Relaxed structures: Cmcm ZrGe2(010) on Fm-3m ErAs(100)

5 cells of ZrGe2(010) on 4 of ErAs(100), with [201] along [011]; the film is strained by −3.5% and −4.7% in the plane and +3.7% along its normal. The learned potential PET-MAD placed the film on the substrate, for up to three pairs of terminations. DFT then relaxed up to 6 Å on each side of the interface, with the rest of the substrate held and the rest of the film rigid, and the same atoms of each slab alone.

The interface (20 As, 20 Er, 40 Ge and 20 Zr atoms), relaxed in r2SCAN+rVV10:
100
Lattice="8.1156 0 0 0 8.1156 0 0 0 40.96" pbc="T T F"
As 2.027 2.033 6.51
As 6.085 2.033 6.51
As 2.027 6.091 6.51
As 6.085 6.091 6.51
Er 4.054 0.005 6.657
Er 8.112 0.005 6.657
Er 4.054 4.063 6.657
Er 8.112 4.063 6.657
As 4.054 0.002 9.493
As 8.112 0.002 9.493
Er 2.027 2.031 9.46
Er 6.085 2.031 9.46
As 4.054 4.06 9.493
As 8.112 4.06 9.493
Er 2.027 6.089 9.46
Er 6.085 6.089 9.46
Er 0 0 12.383
Er 4.058 0 12.383
As 2.029 2.029 12.383
As 6.087 2.029 12.383
Er 0 4.058 12.383
Er 4.058 4.058 12.383
As 2.029 6.087 12.383
As 6.087 6.087 12.383
Er 2.03 2.01 15.227
Er 6.072 2.027 15.227
As 0.002 4.056 15.246
As 4.059 4.056 15.244
Er 2.047 6.086 15.227
Er 6.088 6.102 15.227
As 0.002 8.114 15.244
As 4.059 8.114 15.294
As 6.13 2.023 18.139
As 2.033 2.067 18.143
Er 0.003 4.055 18.054
Er 4.062 4.054 18.059
As 6.089 6.042 18.142
As 1.993 6.084 18.14
Er 0.004 8.112 18.061
Er 4.061 8.112 18.172
Ge 1.719 0.84 20.32
Ge 4.91 2.338 20.318
Ge 3.215 5.766 20.319
Ge 6.407 7.264 20.32
Ge 0.005 4.052 20.861
Zr 7.311 1.59 21.285
Zr 2.464 3.242 21.282
Zr 5.661 4.862 21.282
Zr 0.814 6.513 21.284
Zr 4.063 8.11 21.449
Ge 5.7 0.81 23.545
Ge 3.247 1.631 23.546
Ge 0.824 2.418 23.521
Ge 6.487 3.232 23.52
Ge 4.063 4.052 23.51
Ge 1.639 4.871 23.519
Ge 7.302 5.686 23.521
Ge 4.878 6.472 23.546
Ge 2.426 7.294 23.545
Ge 0.005 8.109 23.508
Zr 1.628 0.805 25.744
Zr 4.874 2.429 25.744
Zr 0.005 4.052 25.744
Zr 3.251 5.675 25.744
Zr 6.497 7.298 25.744
Ge 7.308 1.616 26.579
Ge 2.439 3.239 26.579
Ge 5.685 4.862 26.579
Ge 0.816 6.486 26.579
Ge 4.062 8.109 26.579
Ge 3.253 1.619 28.317
Ge 6.5 3.242 28.317
Ge 1.63 4.865 28.317
Ge 4.876 6.488 28.317
Ge 0.007 8.111 28.317
Zr 5.688 0.806 29.153
Zr 0.819 2.429 29.153
Zr 4.065 4.053 29.153
Zr 7.311 5.676 29.153
Zr 2.442 7.299 29.153
Ge 1.627 0.806 31.378
Ge 7.31 1.622 31.376
Ge 4.873 2.429 31.378
Ge 2.441 3.245 31.376
Ge 0.004 4.052 31.378
Ge 5.687 4.868 31.376
Ge 3.25 5.675 31.378
Ge 0.817 6.491 31.376
Ge 6.496 7.298 31.378
Ge 4.064 8.114 31.376
Zr 3.246 1.62 33.584
Zr 6.492 3.243 33.584
Zr 1.623 4.866 33.584
Zr 4.869 6.489 33.584
Zr 0 8.112 33.584
Ge 5.683 0.807 34.383
Ge 0.813 2.43 34.383
Ge 4.059 4.053 34.383
Ge 7.306 5.676 34.383
Ge 2.436 7.299 34.383

The strained slab of Cmcm ZrGe2(010) alone (40 Ge and 20 Zr atoms), relaxed in r2SCAN+rVV10:
60
Lattice="8.1156 0 0 0 8.1156 0 0 0 28" pbc="T T F"
Ge 1.63 0.801 7.108
Ge 4.876 2.423 7.103
Ge 0.008 4.046 7.1
Ge 3.252 5.671 7.101
Ge 6.5 7.295 7.103
Zr 7.311 1.614 7.901
Zr 2.443 3.237 7.901
Zr 5.688 4.859 7.9
Zr 0.817 6.481 7.901
Zr 4.066 8.104 7.901
Ge 5.688 0.801 10.103
Ge 3.254 1.612 10.107
Ge 0.819 2.425 10.104
Ge 6.5 3.236 10.106
Ge 4.065 4.047 10.103
Ge 1.63 4.859 10.106
Ge 7.311 5.671 10.103
Ge 4.876 6.482 10.106
Ge 2.441 7.293 10.104
Ge 0.007 8.106 10.107
Zr 1.63 0.801 12.32
Zr 4.876 2.424 12.32
Zr 0.007 4.047 12.32
Zr 3.253 5.67 12.32
Zr 6.499 7.294 12.32
Ge 7.311 1.612 13.155
Ge 2.441 3.235 13.155
Ge 5.687 4.858 13.155
Ge 0.818 6.481 13.155
Ge 4.064 8.104 13.155
Ge 3.256 1.614 14.893
Ge 6.502 3.237 14.893
Ge 1.632 4.861 14.893
Ge 4.879 6.484 14.893
Ge 0.009 8.107 14.893
Zr 5.69 0.802 15.729
Zr 0.821 2.425 15.729
Zr 4.067 4.048 15.729
Zr 7.313 5.671 15.729
Zr 2.444 7.295 15.729
Ge 1.629 0.801 17.954
Ge 7.312 1.617 17.952
Ge 4.875 2.424 17.954
Ge 2.443 3.24 17.952
Ge 0.006 4.048 17.954
Ge 5.689 4.864 17.952
Ge 3.252 5.671 17.954
Ge 0.82 6.487 17.952
Ge 6.499 7.294 17.954
Ge 4.066 8.11 17.952
Zr 3.248 1.615 20.16
Zr 6.495 3.238 20.16
Zr 1.625 4.862 20.16
Zr 4.871 6.485 20.16
Zr 0.002 8.108 20.16
Ge 5.685 0.802 20.959
Ge 0.815 2.425 20.959
Ge 4.062 4.049 20.959
Ge 7.308 5.672 20.959
Ge 2.439 7.295 20.959

The interface (20 As, 20 Er, 40 Ge and 20 Zr atoms), relaxed in r2SCAN+rVV10:
100
Lattice="8.1156 0 0 0 8.1156 0 0 0 40.96" pbc="T T F"
As 2.027 2.033 6.66
As 6.085 2.033 6.66
As 2.027 6.091 6.66
As 6.085 6.091 6.66
Er 4.054 0.005 6.807
Er 8.112 0.005 6.807
Er 4.054 4.063 6.807
Er 8.112 4.063 6.807
As 4.054 0.002 9.642
As 8.112 0.002 9.642
Er 2.027 2.031 9.61
Er 6.085 2.031 9.61
As 4.054 4.06 9.642
As 8.112 4.06 9.642
Er 2.027 6.089 9.61
Er 6.085 6.089 9.61
Er 0 0 12.533
Er 4.058 0 12.533
As 2.029 2.029 12.533
As 6.087 2.029 12.533
Er 0 4.058 12.533
Er 4.058 4.058 12.533
As 2.029 6.087 12.533
As 6.087 6.087 12.533
Er 2.031 2.027 15.336
Er 6.089 6.084 15.349
Er 6.089 2.027 15.379
As 4.076 4.068 15.411
As 8.105 4.071 15.404
Er 2.031 6.084 15.377
As 4.072 8.098 15.403
As 8.102 8.1 15.411
As 2.033 2.024 18.132
Er 4.092 0.119 18.162
Er 8.09 3.93 18.162
Er 3.932 4.064 18.168
Er 0.134 8.1 18.166
As 6.092 2.023 18.524
As 2.034 6.082 18.547
As 6.091 6.082 18.865
Zr 2.035 2.022 20.794
Zr 6.794 0.4 20.945
Zr 5.395 3.643 20.943
Zr 0.41 5.371 20.932
Zr 3.664 6.787 20.931
Ge 4.383 1.176 21.412
Ge 7.805 2.867 21.42
Ge 2.87 4.377 21.399
Ge 1.203 7.781 21.397
Ge 6.095 6.079 21.846
Ge 0.415 1.207 23.247
Ge 3.659 2.834 23.246
Ge 2.037 6.079 23.252
Ge 6.945 4.393 23.382
Ge 5.245 7.767 23.379
Zr 2.821 0.409 24.203
Zr 6.095 2.021 24.212
Zr 1.254 3.633 24.203
Zr 4.461 5.269 24.198
Zr 7.729 6.89 24.198
Ge 6.906 0.397 26.407
Ge 4.472 1.21 26.406
Ge 2.037 2.02 26.407
Ge 7.718 2.833 26.406
Ge 5.283 3.644 26.407
Ge 2.849 4.457 26.406
Ge 0.413 5.267 26.407
Ge 6.095 6.08 26.406
Ge 3.66 6.89 26.407
Ge 1.226 7.703 26.406
Zr 0.413 1.21 28.624
Zr 3.659 2.833 28.624
Zr 6.906 4.457 28.624
Zr 2.036 6.08 28.624
Zr 5.282 7.703 28.624
Ge 2.847 0.398 29.459
Ge 6.093 2.021 29.459
Ge 1.224 3.644 29.459
Ge 4.47 5.267 29.459
Ge 7.717 6.89 29.459
Ge 6.906 0.399 31.232
Ge 2.036 2.022 31.232
Ge 5.283 3.646 31.232
Ge 0.413 5.269 31.232
Ge 3.659 6.892 31.232
Zr 4.471 1.21 31.945
Zr 7.717 2.833 31.945
Zr 2.848 4.456 31.945
Zr 6.094 6.079 31.945
Zr 1.225 7.702 31.945
Ge 2.847 0.402 34.273
Ge 0.413 1.216 34.275
Ge 6.093 2.025 34.273
Ge 3.659 2.839 34.275
Ge 1.224 3.648 34.273
Ge 6.905 4.462 34.275
Ge 4.47 5.271 34.273
Ge 2.036 6.085 34.275
Ge 7.716 6.894 34.273
Ge 5.282 7.708 34.275

The strained slab of Cmcm ZrGe2(010) alone (40 Ge and 20 Zr atoms), relaxed in r2SCAN+rVV10:
60
Lattice="8.1156 0 0 0 8.1156 0 0 0 26.88" pbc="T T F"
Zr 6.91 0.393 6.839
Ge 4.475 1.205 6.751
Zr 2.041 2.016 6.839
Ge 7.722 2.828 6.751
Zr 5.287 3.64 6.839
Ge 2.852 4.451 6.75
Zr 0.418 5.263 6.839
Ge 6.099 6.074 6.751
Zr 3.664 6.886 6.839
Ge 1.229 7.697 6.751
Ge 0.417 1.208 8.945
Ge 3.663 2.831 8.945
Ge 6.909 4.454 8.945
Ge 2.04 6.077 8.945
Ge 5.286 7.7 8.945
Zr 2.851 0.396 9.89
Zr 6.098 2.019 9.89
Zr 1.228 3.642 9.89
Zr 4.474 5.265 9.89
Zr 7.721 6.888 9.89
Ge 6.909 0.395 12.089
Ge 4.475 1.208 12.088
Ge 2.039 2.018 12.089
Ge 7.721 2.831 12.088
Ge 5.286 3.642 12.089
Ge 2.852 4.455 12.088
Ge 0.416 5.265 12.089
Ge 6.098 6.078 12.088
Ge 3.662 6.888 12.089
Ge 1.229 7.701 12.088
Zr 0.416 1.208 14.306
Zr 3.662 2.831 14.306
Zr 6.908 4.455 14.306
Zr 2.039 6.078 14.306
Zr 5.285 7.701 14.306
Ge 2.85 0.396 15.141
Ge 6.096 2.019 15.141
Ge 1.227 3.642 15.141
Ge 4.473 5.265 15.141
Ge 7.719 6.888 15.141
Ge 6.908 0.397 16.915
Ge 2.039 2.02 16.915
Ge 5.285 3.644 16.915
Ge 0.416 5.267 16.915
Ge 3.662 6.89 16.915
Zr 4.474 1.208 17.628
Zr 7.72 2.831 17.628
Zr 2.851 4.454 17.628
Zr 6.097 6.077 17.628
Zr 1.228 7.7 17.628
Ge 2.85 0.4 19.955
Ge 0.416 1.214 19.958
Ge 6.096 2.023 19.955
Ge 3.662 2.837 19.958
Ge 1.227 3.646 19.955
Ge 6.908 4.46 19.958
Ge 4.473 5.269 19.955
Ge 2.039 6.083 19.958
Ge 7.719 6.892 19.955
Ge 5.285 7.707 19.958

The interface (20 As, 20 Er, 40 Ge and 20 Zr atoms), relaxed in r2SCAN+rVV10:
100
Lattice="8.1156 0 0 0 8.1156 0 0 0 40.96" pbc="T T F"
As 2.027 2.033 6.693
As 6.085 2.033 6.693
As 2.027 6.091 6.693
As 6.085 6.091 6.693
Er 4.054 0.005 6.84
Er 8.112 0.005 6.84
Er 4.054 4.063 6.84
Er 8.112 4.063 6.84
Er 2.027 2.031 9.643
Er 6.085 2.031 9.643
Er 2.027 6.089 9.643
Er 6.085 6.089 9.643
As 4.054 0.002 9.675
As 8.112 0.002 9.675
As 4.054 4.06 9.675
As 8.112 4.06 9.675
Er 0 0 12.566
Er 4.058 0 12.566
As 2.029 2.029 12.566
As 6.087 2.029 12.566
Er 0 4.058 12.566
Er 4.058 4.058 12.566
As 2.029 6.087 12.566
As 6.087 6.087 12.566
As 0.017 0.006 15.432
As 4.06 0.012 15.445
Er 6.098 2.036 15.408
Er 2.038 2.053 15.416
As 4.083 4.074 15.45
Er 2.04 6.087 15.408
Er 6.096 6.104 15.445
As 8.108 4.077 15.461
As 2.041 2.097 18.172
Er 0.028 0.046 18.285
Er 4.066 0.095 18.343
Er 4.073 4.072 18.338
As 6.066 6.16 18.271
As 6.152 2.064 18.393
Er 0.04 4.155 18.403
As 2.077 6.15 18.379
Ge 6.125 1.555 20.916
Ge 2.094 5.612 20.894
Ge 0.491 0.777 21.118
Ge 6.962 4.059 21.127
Ge 7.736 6.484 21.13
Ge 2.93 0.026 21.202
Ge 1.298 3.214 21.221
Ge 4.479 4.791 21.222
Ge 5.29 7.314 21.205
Ge 3.691 2.398 21.293
Zr 7.747 2.406 23.348
Zr 6.13 5.65 23.343
Zr 1.262 7.272 23.347
Zr 4.484 0.775 23.525
Zr 2.901 3.995 23.507
Ge 2.037 1.573 24.235
Ge 5.346 3.215 24.233
Ge 0.449 4.84 24.199
Ge 3.685 6.447 24.225
Ge 6.946 8.079 24.212
Ge 6.127 1.586 25.951
Ge 1.258 3.209 25.951
Ge 4.504 4.832 25.951
Ge 7.75 6.455 25.951
Ge 2.881 8.078 25.951
Zr 0.446 0.774 26.787
Zr 3.692 2.397 26.787
Zr 6.939 4.02 26.787
Zr 2.069 5.643 26.787
Zr 5.315 7.266 26.787
Ge 4.502 0.771 29.003
Ge 2.068 1.584 29.002
Ge 7.748 2.394 29.003
Ge 5.314 3.208 29.002
Ge 2.879 4.018 29.003
Ge 0.445 4.831 29.002
Ge 6.125 5.641 29.003
Ge 3.691 6.454 29.002
Ge 1.256 7.264 29.003
Ge 6.937 8.077 29.002
Zr 6.125 1.585 31.22
Zr 1.255 3.208 31.22
Zr 4.502 4.832 31.22
Zr 7.748 6.455 31.22
Zr 2.878 8.078 31.22
Ge 0.443 0.773 32.056
Ge 3.689 2.396 32.056
Ge 6.936 4.019 32.056
Ge 2.066 5.642 32.056
Ge 5.313 7.266 32.056
Zr 2.067 1.582 34.097
Zr 5.313 3.205 34.097
Zr 0.444 4.828 34.097
Zr 3.69 6.451 34.097
Zr 6.936 8.074 34.097
Ge 4.503 0.768 34.169
Ge 7.749 2.391 34.169
Ge 2.879 4.014 34.169
Ge 6.126 5.637 34.169
Ge 1.256 7.261 34.169

The strained slab of Cmcm ZrGe2(010) alone (40 Ge and 20 Zr atoms), relaxed in r2SCAN+rVV10:
60
Lattice="8.1156 0 0 0 8.1156 0 0 0 26.88" pbc="T T F"
Ge 3.805 2.316 6.232
Ge 0.379 0.918 6.313
Ge 2.101 5.695 6.358
Ge 6.141 1.623 7.04
Ge 2.866 0.046 7.079
Ge 1.345 3.209 7.08
Ge 6.959 4.144 7.1
Ge 4.528 4.837 7.078
Ge 7.779 6.517 7.098
Ge 5.349 7.213 7.136
Zr 2.901 4.066 9.226
Zr 1.297 7.301 9.22
Zr 4.54 0.8 9.273
Zr 7.771 2.44 9.256
Zr 6.156 5.677 9.4
Ge 6.986 0.01 9.994
Ge 2.098 1.625 9.96
Ge 5.326 3.234 9.986
Ge 0.492 4.869 10
Ge 3.704 6.49 10.006
Ge 2.91 0 11.74
Ge 6.156 1.623 11.74
Ge 1.287 3.246 11.74
Ge 4.533 4.869 11.74
Ge 7.779 6.492 11.74
Zr 0.475 0.81 12.576
Zr 3.721 2.434 12.576
Zr 6.968 4.057 12.576
Zr 2.098 5.68 12.576
Zr 5.344 7.303 12.576
Ge 4.531 0.808 14.792
Ge 2.097 1.621 14.791
Ge 7.777 2.431 14.792
Ge 5.343 3.244 14.791
Ge 2.908 4.054 14.792
Ge 0.474 4.868 14.791
Ge 6.154 5.678 14.792
Ge 3.72 6.491 14.791
Ge 1.285 7.301 14.792
Ge 6.966 8.114 14.791
Zr 6.154 1.622 17.009
Zr 1.284 3.245 17.009
Zr 4.531 4.869 17.009
Zr 7.777 6.492 17.009
Zr 2.908 8.115 17.009
Ge 0.472 0.81 17.845
Ge 3.719 2.433 17.845
Ge 6.965 4.056 17.845
Ge 2.095 5.679 17.845
Ge 5.342 7.302 17.845
Zr 2.096 1.619 19.886
Zr 5.342 3.242 19.886
Zr 0.473 4.865 19.886
Zr 3.719 6.488 19.886
Zr 6.965 8.111 19.886
Ge 4.532 0.805 19.958
Ge 7.778 2.428 19.958
Ge 2.908 4.051 19.958
Ge 6.155 5.674 19.958
Ge 1.285 7.297 19.958
